Relaxed structures: In0.5Ga0.5As/Al0.5Ga0.5As on AlAs(001)

Each layer is strained to the substrate's lattice, and an alloy is one quasirandom cell.

A superlattice of the two layers (Al12As48Ga24In12), relaxed in r2SCAN:
96
Lattice="8.0115 0 0 0 8.0115 0 0 0 35.1518" pbc="T T T"
Ga 4.019 4.018 0.708
Ga 7.987 4.025 0.706
Ga 4.029 7.992 0.723
In 7.989 8.002 0.773
As 1.998 4.012 2.072
As 2.124 0.006 2.206
As 6.001 4.077 2.155
As 5.887 7.926 2.291
Ga 5.961 5.959 3.722
In 5.97 2.04 3.778
In 2.054 2.054 3.772
In 2.038 5.97 3.768
As 7.89 6.003 5.194
As 0.009 1.993 5.336
As 4.119 5.903 5.325
As 4.011 2.113 5.468
In 7.975 4.044 6.894
Ga 4.052 4.052 6.907
In 4.042 7.972 6.905
In 7.962 7.959 6.902
As 2.109 4.112 8.36
As 5.91 4.012 8.481
As 1.997 7.9 8.483
As 6.002 0.008 8.603
In 2.038 2.039 9.932
Ga 2.046 5.965 9.928
Ga 5.977 5.978 9.936
Ga 5.965 2.047 9.951
As 0.004 5.901 11.279
As 7.906 2.12 11.394
As 4.013 6 11.403
As 4.106 2.001 11.519
In 7.978 7.978 12.832
Ga 4.038 4.039 12.877
Ga 7.967 4.053 12.856
Ga 4.053 7.968 12.876
As 1.991 4.013 14.206
As 2.094 0.002 14.29
As 6.007 4.119 14.341
As 5.931 7.896 14.424
In 2.019 2.032 15.879
In 5.997 2.024 15.883
In 2.013 5.988 15.883
Ga 5.99 5.984 15.927
As 7.927 6.005 17.421
As 0.001 2.001 17.504
As 4.008 2.021 17.532
As 4.082 5.991 17.452
Ga 4.021 4.026 18.904
Ga 7.996 4.022 18.868
Ga 4.021 7.995 18.874
Al 7.996 7.99 18.86
As 1.994 4.024 20.285
As 6.017 4.006 20.317
As 1.997 7.99 20.27
As 6.014 8.009 20.302
Al 2.001 1.999 21.675
Al 6.01 1.999 21.716
Al 2.001 6.01 21.708
Ga 6.01 6.009 21.72
As 0.01 2 23.113
As 3.996 1.999 23.109
As 0.005 6.011 23.128
As 4.002 6.012 23.123
Al 0.003 0.002 24.533
Al 4.005 0.002 24.536
Al 0.003 4.004 24.528
Ga 4.005 4.005 24.531
As 2.002 0.002 25.943
As 6.011 0.002 25.94
As 2.002 4.003 25.946
As 6.011 4.003 25.943
Al 2.001 2.001 27.356
Ga 6.009 2.002 27.362
Ga 2.002 6.009 27.357
Ga 6.01 6.009 27.358
As 0.003 2 28.773
As 4.003 1.995 28.762
As 0.002 6.011 28.777
As 4.004 6.017 28.766
Al 0.003 0.003 30.191
Ga 4.006 0.002 30.192
Ga 0.002 4.005 30.184
Ga 4.006 4.005 30.154
As 2.002 0.009 31.616
As 6.011 0.003 31.602
As 2.024 3.997 31.586
As 5.991 4.001 31.573
Al 2.021 2.016 33.033
Al 5.993 2.015 33.003
Al 2.019 5.996 32.993
Ga 5.992 5.995 32.991
As 7.994 2.084 34.386
As 8.01 5.936 34.358
As 4.007 6.008 34.429
As 4.026 1.997 34.461
